Relaxed point defects in InSc2Cu3O6 (P63/mcm)

Each is one defect in a periodic cell, named by the atoms that it adds and removes. Nearby atoms may have rearranged, and its site needn't be the most stable one. Unless it was free, the lattice is the bulk crystal's, which may come from another functional.

Cu in place of one O atom (Cu19In6O35Sc12, charge -1), relaxed in r2SCAN:
72
Lattice="8.4422 4.8741 0 0 9.7482 0 0 0 11.4282" pbc="T T T"
Sc 2.688 1.645 0.016
In 2.714 4.85 0.041
Sc 2.698 8.027 0.12
O 4.682 4.851 0.988
O 7.295 6.649 0.997
O 4.665 8.017 0.97
O 7.413 9.728 1
O 4.593 11.41 1.016
O 7.321 12.812 1.015
O 1.75 3.177 1.076
O 1.741 6.439 1.091
Cu 1.123 9.527 1.94
Cu 4.803 4.879 2.806
Cu 7.488 6.484 2.797
Cu 2.006 7.421 2.819
Cu 4.683 8.031 2.818
Cu 7.439 9.707 2.813
Cu 4.663 11.42 2.844
Cu 7.546 12.98 2.804
Cu 1.891 3.016 2.885
Cu 2.967 9.683 3.16
O 4.819 4.884 4.631
O 7.562 6.517 4.626
O 1.94 6.567 4.629
O 7.59 9.759 4.625
O 7.557 12.996 4.631
O 1.978 3.183 4.696
O 4.765 8.102 4.676
O 4.716 11.417 4.681
O 2.047 9.841 4.901
Sc 0.078 3.264 5.621
In 2.885 4.907 5.641
Sc 0.099 6.51 5.615
Sc 5.707 6.507 5.68
Sc 2.876 8.13 5.721
In 0.088 9.763 5.693
In 5.706 9.762 5.729
Sc 5.711 13.015 5.682
Sc 2.901 11.394 5.884
O 0.972 1.733 6.732
O 0.956 4.885 6.683
O 6.609 4.887 6.706
O 3.861 6.527 6.733
O 0.998 8.06 6.714
O 6.69 8.084 6.694
O 6.678 11.432 6.701
O 3.886 3.304 6.772
O 3.851 9.732 6.843
Cu 0.97 1.872 8.524
Cu 0.894 4.867 8.526
Cu 6.532 4.866 8.524
Cu 0.971 7.902 8.523
Cu 6.634 8.092 8.515
Cu 6.625 11.41 8.528
Cu 3.754 3.267 8.595
Cu 3.708 6.51 8.557
Cu 3.653 9.68 8.66
O 0.932 1.841 10.314
O 6.51 4.837 10.344
O 0.935 7.889 10.325
O 6.497 8.099 10.318
O 6.485 11.363 10.343
O 3.672 3.183 10.416
O 0.83 4.841 10.365
O 3.649 6.505 10.387
O 3.501 9.71 10.494
In 0.016 9.755 11.241
Sc 5.563 6.48 11.342
Sc 8.322 8.126 11.416
In 5.51 9.726 11.391
Sc 8.373 11.328 11.422
Sc 5.577 12.967 11.394

Cu in place of one O atom (Cu19In6O35Sc12, charge -3), loosely relaxed in r2SCAN:
72
Lattice="8.4422 4.8741 0 0 9.7482 0 0 0 11.4282" pbc="T T T"
In 2.709 4.869 0.006
Sc 8.367 8.143 0.039
Sc 8.374 11.348 0.044
Sc 2.678 1.681 0.158
Sc 2.691 8.05 0.152
O 4.696 4.87 0.984
O 7.305 6.659 1.018
O 4.669 8.057 0.962
O 7.382 9.748 1.004
O 4.658 11.437 0.962
O 7.312 12.854 1.019
O 1.736 3.312 1.073
O 1.743 6.433 1.077
Cu 1.294 9.749 1.893
Cu 1.988 2.224 2.805
Cu 4.817 4.87 2.799
Cu 7.662 6.433 2.807
Cu 2.021 7.53 2.803
Cu 4.589 8.093 2.825
Cu 7.346 9.747 2.817
Cu 4.62 11.411 2.822
Cu 7.616 13.089 2.811
Cu 2.921 9.761 3.316
O 1.911 3.236 4.604
O 4.813 4.871 4.621
O 1.912 6.523 4.608
O 7.545 9.749 4.628
O 7.566 6.476 4.653
O 4.804 8.093 4.697
O 4.805 11.407 4.689
O 7.564 13.025 4.653
O 1.956 9.741 5.032
Sc 2.872 1.667 5.647
Sc 0.084 3.251 5.58
In 2.85 4.875 5.616
Sc 0.086 6.502 5.578
Sc 5.704 6.497 5.653
Sc 2.876 8.086 5.665
Sc 5.699 13.001 5.666
In 5.701 9.749 5.799
In 0.056 9.751 5.842
O 0.996 1.767 6.737
O 3.848 3.258 6.717
O 0.916 4.875 6.679
O 6.561 4.876 6.739
O 3.851 6.483 6.715
O 0.988 7.986 6.741
O 6.697 8.05 6.704
O 6.693 11.446 6.709
O 3.835 9.753 6.82
Cu 1.011 1.901 8.538
Cu 3.715 3.249 8.546
Cu 0.806 4.877 8.518
Cu 6.484 4.874 8.547
Cu 3.734 6.491 8.543
Cu 0.987 7.84 8.54
Cu 6.663 8.036 8.52
Cu 6.673 11.462 8.527
Cu 3.611 9.749 8.64
O 0.941 1.846 10.336
O 0.775 4.876 10.348
O 0.944 7.891 10.337
O 6.513 8.103 10.321
O 6.517 11.393 10.329
O 3.676 3.219 10.381
O 6.531 4.874 10.358
O 3.677 6.515 10.377
O 3.481 9.747 10.49
In 0.032 9.742 11.29
In 5.506 9.746 11.335
Sc 5.573 3.238 11.376
Sc 5.577 6.507 11.376

Cu in place of one O atom (Cu19In6O35Sc12, charge +2, atomic moments summing to 0.8 μB), loosely relaxed in r2SCAN:
72
Lattice="8.4422 4.8741 0 0 9.7482 0 0 0 11.4282" pbc="T T T"
In 5.62 9.735 0.003
In 2.816 4.864 0.068
In 0.051 9.729 0.216
O 1.864 3.168 1.007
O 4.759 4.847 0.997
O 1.843 6.557 0.998
O 7.446 6.614 1.047
O 4.637 8.058 0.985
O 7.561 9.73 0.99
O 4.684 11.449 0.974
O 7.407 12.838 1.019
Cu 1.004 9.508 2.725
Cu 1.861 2.99 2.821
Cu 4.775 4.784 2.816
Cu 1.748 6.699 2.813
Cu 4.606 8.076 2.804
Cu 7.531 9.75 2.812
Cu 4.846 11.63 2.791
Cu 7.418 12.895 2.831
Cu 7.553 6.491 2.852
Cu 3.193 10.093 3.192
O 1.802 3.127 4.646
O 4.705 4.843 4.632
O 1.782 6.561 4.636
O 4.607 8.071 4.631
O 1.856 9.71 4.589
O 7.502 9.729 4.638
O 4.593 11.369 4.608
O 7.455 6.487 4.667
O 7.439 12.95 4.654
In 2.75 4.852 5.59
Sc 5.58 3.234 5.707
Sc 5.582 6.471 5.7
Sc 2.758 8.09 5.734
Sc 8.389 8.11 5.694
In 5.579 9.716 5.686
Sc 8.393 11.345 5.712
Sc 2.746 1.614 5.806
In 8.382 4.85 5.75
O 3.718 3.215 6.697
O 0.874 4.85 6.705
O 3.714 6.486 6.691
O 6.534 8.058 6.71
O 6.519 11.381 6.701
O 0.9 1.63 6.769
O 6.458 4.846 6.762
O 0.907 8.083 6.766
O 3.658 9.723 6.763
Cu 3.726 3.258 8.517
Cu 0.959 4.845 8.534
Cu 3.759 6.453 8.516
Cu 6.553 8.051 8.533
Cu 6.538 11.375 8.523
Cu 0.941 1.554 8.606
Cu 6.596 4.86 8.596
Cu 0.926 8.188 8.605
Cu 3.599 9.725 8.61
O 3.78 3.263 10.334
O 3.797 6.46 10.342
O 6.575 11.364 10.338
O 0.979 1.571 10.445
O 0.945 4.855 10.368
O 6.645 4.88 10.424
O 0.964 8.141 10.438
O 6.575 8.082 10.359
O 3.623 9.738 10.46
Sc 2.871 1.746 11.278
Sc 2.86 7.979 11.263
Sc 8.432 11.344 11.348
Sc 5.672 13.011 11.303
Sc 5.674 6.469 11.385
Sc 8.441 8.115 11.361

Cu in place of one O atom (Cu19In6O35Sc12, charge -2, atomic moments summing to 0.7 μB), loosely relaxed in r2SCAN:
72
Lattice="8.4422 4.8741 0 0 9.7482 0 0 0 11.4282" pbc="T T T"
In 2.708 4.872 0.047
Sc 8.359 8.148 0.018
Sc 8.366 11.346 0.021
Sc 2.674 1.684 0.126
Sc 2.684 8.054 0.117
O 4.696 4.872 0.985
O 7.306 6.666 1.012
O 4.649 8.054 0.977
O 7.393 9.75 0.999
O 4.643 11.445 0.978
O 7.304 12.844 1.008
O 1.734 3.28 1.094
O 1.74 6.469 1.097
Cu 1.202 9.735 1.928
Cu 1.954 2.247 2.803
Cu 4.823 4.874 2.8
Cu 7.623 6.444 2.799
Cu 1.987 7.496 2.807
Cu 4.628 8.078 2.823
Cu 7.386 9.748 2.81
Cu 4.665 11.43 2.824
Cu 7.553 13.04 2.803
Cu 2.959 9.762 3.234
O 1.938 3.18 4.61
O 4.82 4.873 4.621
O 7.563 6.49 4.638
O 1.941 6.578 4.616
O 7.567 9.748 4.619
O 7.557 13.006 4.638
O 4.756 8.093 4.686
O 4.761 11.407 4.683
O 2.019 9.743 4.989
Sc 0.093 3.251 5.583
In 2.863 4.876 5.578
Sc 0.095 6.501 5.583
Sc 5.707 6.496 5.67
Sc 5.704 13.005 5.681
Sc 2.884 8.099 5.782
In 0.073 9.749 5.759
In 5.702 9.749 5.759
Sc 2.882 11.403 5.763
O 0.983 1.743 6.731
O 3.859 3.274 6.736
O 0.95 4.876 6.663
O 6.587 4.877 6.725
O 3.865 6.47 6.737
O 0.976 8.009 6.733
O 6.691 8.066 6.695
O 6.688 11.43 6.697
O 3.853 9.755 6.861
Cu 0.982 1.9 8.53
Cu 0.887 4.875 8.514
Cu 6.494 4.875 8.539
Cu 0.973 7.836 8.53
Cu 6.636 8.083 8.517
Cu 6.648 11.411 8.52
Cu 3.706 3.263 8.564
Cu 3.731 6.482 8.566
Cu 3.642 9.75 8.683
O 0.938 1.859 10.325
O 0.942 7.879 10.323
O 6.5 8.116 10.323
O 6.505 11.384 10.327
O 3.659 3.217 10.396
O 0.81 4.876 10.353
O 6.518 4.876 10.353
O 3.663 6.524 10.395
O 3.484 9.749 10.516
In 0.032 9.743 11.251
Sc 5.567 3.238 11.361
Sc 5.575 6.509 11.368
In 5.505 9.75 11.364

Cu in place of one O atom (Cu19In6O35Sc12, charge -4, atomic moments summing to 0.7 μB), loosely relaxed in r2SCAN:
72
Lattice="8.4422 4.8741 0 0 9.7482 0 0 0 11.4282" pbc="T T T"
In 2.693 4.869 0.006
Sc 8.348 8.139 0.042
Sc 8.356 11.355 0.047
Sc 2.665 1.663 0.183
Sc 2.677 8.073 0.188
O 4.684 4.869 0.985
O 7.273 6.689 1.004
O 4.662 8.051 0.96
O 7.371 9.749 1.007
O 4.65 11.447 0.951
O 7.276 12.817 1.004
O 1.719 3.308 1.079
O 1.727 6.43 1.081
Cu 1.208 9.741 1.946
Cu 1.987 2.221 2.812
Cu 4.839 4.867 2.801
Cu 7.735 6.284 2.789
Cu 1.992 7.527 2.815
Cu 4.573 8.063 2.828
Cu 7.35 9.749 2.819
Cu 4.598 11.423 2.823
Cu 7.728 13.205 2.796
Cu 2.933 9.753 3.248
O 1.916 3.245 4.607
O 4.821 4.872 4.627
O 1.919 6.513 4.616
O 7.557 9.75 4.63
O 7.553 6.504 4.668
O 4.818 8.086 4.702
O 4.824 11.417 4.699
O 7.552 12.993 4.674
O 1.992 9.744 5.016
Sc 2.888 1.668 5.627
Sc 0.089 3.246 5.582
In 2.859 4.876 5.628
Sc 0.092 6.508 5.587
Sc 2.89 8.085 5.647
Sc 5.719 6.497 5.661
Sc 5.717 13.003 5.67
In 0.068 9.751 5.774
In 5.708 9.751 5.791
O 1.011 1.757 6.73
O 3.851 3.261 6.72
O 0.923 4.874 6.686
O 6.586 4.879 6.741
O 3.858 6.485 6.722
O 1.007 8.002 6.736
O 6.702 8.063 6.709
O 6.704 11.434 6.714
O 3.848 9.755 6.815
Cu 1.017 1.897 8.535
Cu 3.703 3.253 8.546
Cu 0.805 4.884 8.521
Cu 6.491 4.875 8.547
Cu 3.722 6.494 8.55
Cu 1.009 7.849 8.539
Cu 6.645 8.065 8.521
Cu 6.688 11.439 8.526
Cu 3.619 9.747 8.637
O 0.931 1.852 10.333
O 0.761 4.876 10.348
O 0.938 7.892 10.338
O 6.494 8.117 10.316
O 6.505 11.379 10.32
O 3.655 3.222 10.377
O 6.525 4.876 10.356
O 3.656 6.52 10.38
O 3.476 9.746 10.485
In 0.028 9.743 11.308
In 5.491 9.748 11.345
Sc 5.568 3.237 11.371
Sc 5.568 6.508 11.371

Cu in place of one Sc atom (Cu19In6O36Sc11, charge -2), loosely relaxed in r2SCAN:
72
Lattice="8.4422 4.8741 0 0 9.7482 0 0 0 11.4282" pbc="T T T"
In 0.004 0.038 0.004
Sc 2.745 1.661 0.002
In 2.782 4.859 0.001
Sc 2.813 8.124 0.019
Cu 8.435 8.129 0.029
O 4.73 4.87 0.996
O 4.675 11.406 0.999
O 7.484 12.963 0.999
O 1.974 3.227 1.09
O 7.433 6.423 1.095
O 1.851 6.555 1.072
O 4.661 8.081 1.072
O 1.936 9.742 1.081
O 7.478 9.84 1.08
Cu 4.773 4.882 2.813
Cu 4.668 11.41 2.818
Cu 7.482 12.957 2.816
Cu 1.948 3.217 2.887
Cu 7.453 6.434 2.892
Cu 1.854 6.579 2.884
Cu 4.65 8.08 2.889
Cu 1.955 9.744 2.897
Cu 7.48 9.833 2.879
O 1.861 3.213 4.709
O 4.736 4.885 4.65
O 7.486 6.526 4.714
O 1.868 6.553 4.708
O 4.655 8.086 4.715
O 1.928 9.733 4.723
O 7.539 9.749 4.702
O 4.661 11.398 4.655
O 7.496 12.964 4.653
Sc -0.001 3.25 5.715
Sc 5.627 3.249 5.659
In 2.829 4.88 5.703
Sc 0.003 6.503 5.703
Sc 5.628 6.496 5.72
In 0.002 9.737 5.724
In 5.617 9.753 5.715
Sc 2.819 11.372 5.723
Sc 2.817 8.121 5.769
O 0.959 1.659 6.73
O 3.792 3.218 6.713
O 0.904 4.881 6.71
O 6.514 4.856 6.718
O 6.584 8.093 6.723
O 6.583 11.424 6.704
O 3.779 6.522 6.773
O 0.949 8.083 6.773
O 3.714 9.757 6.774
Cu 3.788 3.205 8.538
Cu 6.496 4.861 8.543
Cu 0.958 4.959 8.533
Cu 6.503 8.092 8.547
Cu 6.602 11.453 8.529
Cu 0.992 1.6 8.554
Cu 3.773 6.535 8.611
Cu 0.957 8.08 8.611
Cu 3.677 9.746 8.608
O 0.973 4.981 10.331
O 6.486 8.098 10.345
O 6.593 11.426 10.345
O 0.998 1.57 10.352
O 3.784 3.2 10.355
O 6.512 4.868 10.357
O 3.773 6.535 10.429
O 0.96 8.097 10.428
O 3.709 9.746 10.424
Sc 0.004 6.424 11.424
Sc 5.697 6.536 11.427
In 5.659 9.732 11.416
Sc 5.629 12.995 11.407

Cu in place of one Sc atom (Cu19In6O36Sc11, charge -1, atomic moments summing to 1 μB), loosely relaxed in r2SCAN:
72
Lattice="8.4422 4.8741 0 0 9.7482 0 0 0 11.4282" pbc="T T T"
Sc 2.771 1.648 -0.001
Cu 0.009 3.255 0.014
In 8.435 4.897 0.033
Sc 5.676 6.505 0.038
Sc 2.826 8.136 0.004
O 1.807 3.243 0.991
O 4.698 4.851 1.015
O 1.866 6.563 1.034
O 7.594 9.712 0.991
O 4.666 11.394 1.018
O 7.477 12.929 1.018
O 7.393 6.365 1.128
O 4.676 8.097 1.061
O 1.936 9.757 1.061
Cu 1.786 3.217 2.805
Cu 4.765 4.886 2.834
Cu 1.867 6.578 2.845
Cu 7.58 9.699 2.807
Cu 4.668 11.401 2.837
Cu 7.481 12.962 2.835
Cu 7.455 6.423 2.916
Cu 4.668 8.085 2.887
Cu 1.93 9.746 2.884
O 1.844 3.198 4.644
O 7.536 9.733 4.648
O 4.744 4.892 4.666
O 7.48 6.523 4.735
O 1.867 6.554 4.668
O 4.672 8.081 4.716
O 1.909 9.742 4.713
O 4.66 11.402 4.667
O 7.49 12.977 4.667
Sc 2.806 1.628 5.714
Sc 5.625 3.251 5.683
In 2.815 4.873 5.667
Sc 0.001 6.496 5.667
Sc 2.812 8.121 5.741
Sc 8.44 8.123 5.714
In 5.628 9.75 5.718
Sc 5.629 6.5 5.761
In 0.001 9.746 5.76
O 3.77 3.222 6.714
O 0.901 4.881 6.696
O 6.595 11.416 6.71
O 0.963 1.676 6.786
O 6.509 4.854 6.758
O 3.76 6.521 6.762
O 0.949 8.07 6.76
O 6.595 8.103 6.784
O 3.708 9.758 6.758
Cu 3.771 3.207 8.543
Cu 0.952 4.957 8.518
Cu 6.603 11.447 8.537
Cu 0.9 1.726 8.625
Cu 6.491 4.854 8.582
Cu 3.767 6.536 8.594
Cu 0.956 8.084 8.592
Cu 6.657 8.091 8.625
Cu 3.693 9.763 8.587
O 0.999 5.045 10.305
O 0.905 1.696 10.441
O 3.774 3.193 10.368
O 6.507 4.858 10.393
O 3.803 6.559 10.412
O 0.965 8.137 10.411
O 6.663 8.072 10.444
O 3.724 9.763 10.404
O 6.588 11.41 10.361
In 2.795 4.871 11.396
Sc 0.023 6.467 11.391
In 5.672 9.728 11.421
Sc 5.626 12.986 11.422

Cu in place of one In atom (Cu19In5O36Sc12, charge -2), relaxed in r2SCAN:
72
Lattice="8.4422 4.8741 0 0 9.7482 0 0 0 11.4282" pbc="T T T"
In 2.8 4.875 0.014
In 5.614 9.747 0.004
O 4.654 8.088 1.007
O 7.535 9.748 1.005
O 4.652 11.41 1.004
O 1.842 3.215 1.072
O 4.713 4.874 1.074
O 1.839 6.535 1.072
O 7.422 6.622 1.068
O 2.01 9.75 1.068
O 7.415 12.873 1.068
Cu 8.433 14.614 1.184
Cu 4.632 8.081 2.82
Cu 7.55 9.751 2.82
Cu 4.645 11.413 2.819
Cu 1.821 3.218 2.883
Cu 4.69 4.882 2.885
Cu 1.826 6.527 2.883
Cu 7.442 6.596 2.877
Cu 1.981 9.755 2.877
Cu 7.413 12.896 2.876
O 1.842 3.229 4.708
O 4.692 4.876 4.708
O 1.84 6.52 4.708
O 7.461 6.538 4.7
O 4.64 8.073 4.657
O 1.901 9.749 4.699
O 7.543 9.748 4.658
O 4.64 11.422 4.656
O 7.459 12.958 4.698
In 5.607 9.748 5.645
Sc 2.796 1.626 5.714
Sc 5.604 3.248 5.711
In 8.421 4.875 5.706
Sc 5.606 6.501 5.714
Sc 2.795 8.124 5.713
Sc 8.421 8.128 5.714
Sc 8.419 11.371 5.715
In 2.793 4.875 5.761
O 0.935 1.661 6.714
O 6.504 4.874 6.714
O 0.934 8.092 6.714
O 6.554 8.109 6.713
O 3.71 9.748 6.714
O 6.551 11.39 6.713
O 3.76 3.202 6.759
O 0.864 4.876 6.761
O 3.759 6.548 6.761
Cu 0.987 1.777 8.535
Cu 6.379 4.867 8.536
Cu 0.974 7.993 8.536
Cu 6.545 8.094 8.541
Cu 3.692 9.733 8.54
Cu 6.55 11.411 8.541
Cu 3.766 3.212 8.595
Cu 0.888 4.869 8.598
Cu 3.773 6.538 8.598
O 1.048 1.842 10.318
O 6.3 4.874 10.319
O 1.047 7.908 10.317
O 3.755 3.223 10.41
O 0.896 4.875 10.412
O 3.756 6.526 10.413
O 6.567 8.093 10.356
O 3.702 9.746 10.356
O 6.567 11.402 10.356
Sc 2.74 1.605 11.391
Sc 5.66 3.292 11.394
Sc 5.662 6.457 11.397
Sc 2.739 8.142 11.391
Sc 8.441 8.062 11.393
Sc 8.441 11.435 11.393

Cu in place of one In atom (Cu19In5O36Sc12, charge -1, atomic moments summing to 1 μB), loosely relaxed in r2SCAN:
72
Lattice="8.4422 4.8741 0 0 9.7482 0 0 0 11.4282" pbc="T T T"
In 2.78 4.881 0.001
Cu 8.416 4.879 0.006
Sc 8.426 8.057 0.005
Sc 2.764 8.169 0.049
In 5.625 9.752 0.034
Sc 2.768 11.342 0.039
Sc 8.429 11.451 0.007
O 4.691 4.878 1.039
O 7.49 6.432 0.978
O 4.679 8.077 1.046
O 7.549 9.754 1.044
O 4.68 11.432 1.039
O 7.487 13.07 0.981
O 1.825 3.216 1.06
O 1.822 6.546 1.066
O 2.065 9.759 1.116
Cu 7.493 6.442 2.8
Cu 7.475 13.046 2.803
Cu 1.825 3.181 2.886
Cu 4.708 4.872 2.85
Cu 1.827 6.57 2.894
Cu 4.629 8.088 2.864
Cu 1.976 9.757 2.905
Cu 7.551 9.752 2.864
Cu 4.652 11.41 2.857
O 7.475 6.534 4.642
O 7.476 12.952 4.645
O 1.841 3.199 4.715
O 4.695 4.87 4.673
O 1.841 6.542 4.722
O 4.636 8.092 4.695
O 1.909 9.742 4.729
O 7.532 9.743 4.693
O 4.639 11.394 4.688
Sc 5.611 3.244 5.678
In 2.796 4.87 5.739
In 8.421 4.871 5.701
Sc 5.613 6.493 5.68
Sc 8.419 8.112 5.722
In 5.613 9.745 5.721
Sc 8.422 11.371 5.726
Sc 2.8 1.619 5.762
Sc 2.799 8.122 5.771
O 6.506 4.869 6.699
O 6.566 8.069 6.744
O 6.566 11.42 6.744
O 0.926 1.65 6.771
O 3.774 3.215 6.759
O 0.873 4.867 6.766
O 3.775 6.525 6.766
O 0.924 8.089 6.771
O 3.709 9.746 6.781
Cu 6.432 4.867 8.523
Cu 0.907 1.564 8.611
Cu 3.764 3.215 8.59
Cu 0.875 4.858 8.599
Cu 3.772 6.536 8.6
Cu 6.573 8.056 8.576
Cu 0.904 8.186 8.609
Cu 3.684 9.743 8.607
Cu 6.589 11.442 8.575
O 6.325 4.881 10.312
O 0.91 1.561 10.438
O 3.719 3.207 10.407
O 0.865 4.88 10.415
O 3.715 6.557 10.416
O 6.579 8.092 10.399
O 0.908 8.205 10.438
O 3.714 9.752 10.417
O 6.581 11.413 10.397
Sc 5.628 3.296 11.392
Sc 5.628 6.464 11.396

Sc in place of one O atom (Cu18In6O35Sc13, charge +1), relaxed in r2SCAN:
72
Lattice="8.4422 4.8741 0 0 9.7482 0 0 0 11.4282" pbc="T T T"
In 2.779 4.877 0.01
In 5.559 9.75 0.092
In 0.285 9.749 0.478
O 1.797 3.212 0.991
O 4.725 4.88 0.985
O 1.798 6.54 0.994
O 7.403 6.583 0.956
O 7.529 9.75 1.04
O 7.41 12.919 0.96
O 4.414 8.321 1.307
O 4.441 11.219 1.289
Cu 1.734 3.166 2.813
Cu 4.762 4.88 2.813
Cu 1.726 6.568 2.816
Cu 7.482 6.578 2.801
Cu 5.211 7.349 2.789
Cu 5.216 12.143 2.811
Cu 7.496 12.91 2.807
Cu 1.122 9.749 2.884
Cu 7.54 9.754 2.883
Sc 4.029 9.751 3.027
O 2.511 9.753 4.287
O 4.673 8.206 4.502
O 4.67 11.301 4.519
O 1.811 3.182 4.637
O 4.701 4.874 4.633
O 1.807 6.562 4.638
O 7.274 6.827 4.616
O 7.267 12.673 4.621
O 7.538 9.747 4.716
In 8.354 4.873 5.198
In 2.772 4.875 5.619
Sc 2.774 1.611 5.699
Sc 5.612 6.511 5.732
Sc 2.773 8.141 5.692
Sc 5.606 12.982 5.741
Sc 8.415 8.106 5.755
In 5.646 9.747 5.79
Sc 8.412 11.389 5.755
O 0.931 1.544 6.639
O 6.569 4.876 6.607
O 0.933 8.198 6.637
O 3.724 3.192 6.686
O 0.914 4.874 6.723
O 3.727 6.565 6.681
O 6.536 8.083 6.803
O 3.688 9.747 6.76
O 6.535 11.409 6.808
Cu 0.937 1.465 8.51
Cu 3.742 3.165 8.52
Cu 0.935 4.873 8.533
Cu 6.635 4.862 8.453
Cu 3.739 6.586 8.517
Cu 0.935 8.28 8.508
Cu 6.462 8.113 8.61
Cu 3.607 9.749 8.607
Cu 6.463 11.394 8.615
O 6.494 4.858 10.288
O 0.945 1.639 10.362
O 3.766 3.213 10.366
O 0.887 4.875 10.354
O 3.763 6.539 10.363
O 0.95 8.115 10.361
O 6.464 8.142 10.427
O 6.469 11.356 10.431
O 3.618 9.752 10.458
Sc 2.778 1.711 11.315
Sc 5.675 3.313 11.294
Sc 5.688 6.412 11.263
Sc 2.783 8.044 11.318
Sc 8.394 8.12 11.348
Sc 8.4 11.382 11.344

Sc in place of one O atom (Cu18In6O35Sc13, charge +3), loosely relaxed in r2SCAN:
72
Lattice="8.4422 4.8741 0 0 9.7482 0 0 0 11.4282" pbc="T T T"
In 2.875 4.944 0.02
In 5.639 9.81 0.019
In 0.209 9.867 0.287
O 1.914 3.268 0.991
O 4.795 4.962 1.023
O 4.684 8.12 0.989
O 7.583 9.815 1.034
O 4.645 11.474 0.997
O 7.463 6.717 1.055
O 1.768 6.806 1.306
O 7.582 12.922 1.263
Cu 1.817 10.233 2.381
Cu 1.901 3.2 2.806
Cu 4.758 4.92 2.834
Cu 2.413 5.705 2.793
Cu 4.72 8.039 2.809
Cu 4.541 11.436 2.812
Cu 7.452 6.675 2.877
Cu 7.553 9.743 2.852
Cu 6.547 12.831 2.871
Sc 0.793 7.855 3.018
O 1.687 9.395 4.22
O 1.707 6.572 4.469
O 7.577 12.85 4.521
O 1.847 3.176 4.629
O 4.74 4.857 4.649
O 4.657 8.03 4.638
O 4.624 11.389 4.637
O 7.455 6.495 4.688
O 7.554 9.742 4.679
In 2.792 4.855 5.648
Sc 2.792 8.1 5.632
In 5.595 9.717 5.648
Sc 8.412 8.089 5.687
Sc 5.637 12.979 5.712
In 8.429 14.588 5.684
Sc 2.832 1.674 5.764
Sc 5.622 6.479 5.768
Sc 8.409 11.305 5.868
O 0.975 1.589 6.685
O 3.787 3.205 6.707
O 3.682 6.511 6.67
O 0.961 8.081 6.737
O 6.568 8.091 6.715
O 3.615 9.713 6.665
O 6.537 11.388 6.746
O 0.938 4.828 6.752
O 6.539 4.809 6.763
Cu 0.976 1.593 8.535
Cu 3.84 3.302 8.531
Cu 3.647 6.536 8.514
Cu 6.6 8.145 8.53
Cu 3.549 9.699 8.53
Cu 6.712 4.819 8.623
Cu 1.018 4.928 8.596
Cu 0.975 8.165 8.606
Cu 6.602 11.458 8.583
O 6.613 8.191 10.349
O 0.996 1.742 10.365
O 3.901 3.348 10.354
O 0.997 4.994 10.433
O 3.763 6.566 10.362
O 3.654 9.783 10.389
O 6.622 11.477 10.413
O 6.733 4.906 10.48
O 0.999 8.169 10.457
Sc 2.886 1.794 11.201
Sc 5.726 6.563 11.342
Sc 0.015 3.334 11.381
Sc 5.747 3.339 11.424
Sc 0.02 6.571 11.4
Sc 2.874 8.114 11.35

Sc in place of one O atom (Cu18In6O35Sc13, charge +5), loosely relaxed in r2SCAN:
72
Lattice="8.4422 4.8741 0 0 9.7482 0 0 0 11.4282" pbc="T T T"
Sc 0.007 3.323 0.017
Sc 0 6.555 0.005
In 2.841 4.907 0.068
O 1.906 3.159 1.014
O 4.768 4.955 1.024
O 7.517 6.544 0.987
O 4.661 8.141 0.993
O 4.662 11.486 0.979
O 7.571 9.817 1.068
O 7.603 13.102 1.131
O 1.742 6.902 1.343
Cu 2.24 5.579 2.736
Cu 1.921 3.148 2.83
Cu 4.684 4.933 2.825
Cu 7.444 6.482 2.814
Cu 4.683 8.126 2.815
Cu 4.76 11.566 2.795
Cu 6.721 13.319 2.811
Cu 7.556 9.758 2.892
Sc 0.841 7.818 3.126
Cu 3.091 10.051 3.269
O 1.674 9.305 4.235
O 1.692 6.534 4.482
O 7.573 12.875 4.485
O 1.851 3.163 4.649
O 4.679 4.872 4.622
O 7.455 6.492 4.637
O 4.624 8.07 4.637
O 4.576 11.363 4.604
O 7.534 9.749 4.707
Sc 5.629 12.988 5.629
In 2.766 4.865 5.661
In 8.413 4.859 5.689
Sc 5.609 6.486 5.707
Sc 2.793 8.069 5.731
Sc 8.396 8.088 5.672
In 5.587 9.717 5.699
Sc 2.83 1.723 5.881
Sc 8.38 11.294 5.893
O 0.949 1.595 6.698
O 3.822 3.251 6.704
O 6.499 4.811 6.665
O 3.7 6.496 6.689
O 0.934 8.088 6.712
O 6.557 8.063 6.717
O 3.607 9.721 6.687
O 6.498 11.418 6.723
O 0.912 4.826 6.764
Cu 0.977 1.597 8.538
Cu 3.869 3.351 8.516
Cu 6.441 4.827 8.493
Cu 3.69 6.481 8.528
Cu 6.608 8.138 8.538
Cu 3.533 9.709 8.542
Cu 0.993 4.927 8.608
Cu 1.01 8.156 8.556
Cu 6.563 11.503 8.557
O 3.858 3.357 10.337
O 6.458 4.926 10.318
O 0.999 1.67 10.389
O 3.746 6.524 10.378
O 1.002 8.193 10.428
O 6.627 8.168 10.374
O 3.63 9.773 10.413
O 6.63 11.494 10.401
O 0.981 4.983 10.467
Sc 2.92 1.821 11.161
In 8.348 4.944 11.224
Sc 2.893 8.054 11.294
Sc 5.678 3.322 11.404
Sc 5.67 6.581 11.369
In 5.647 9.809 11.408
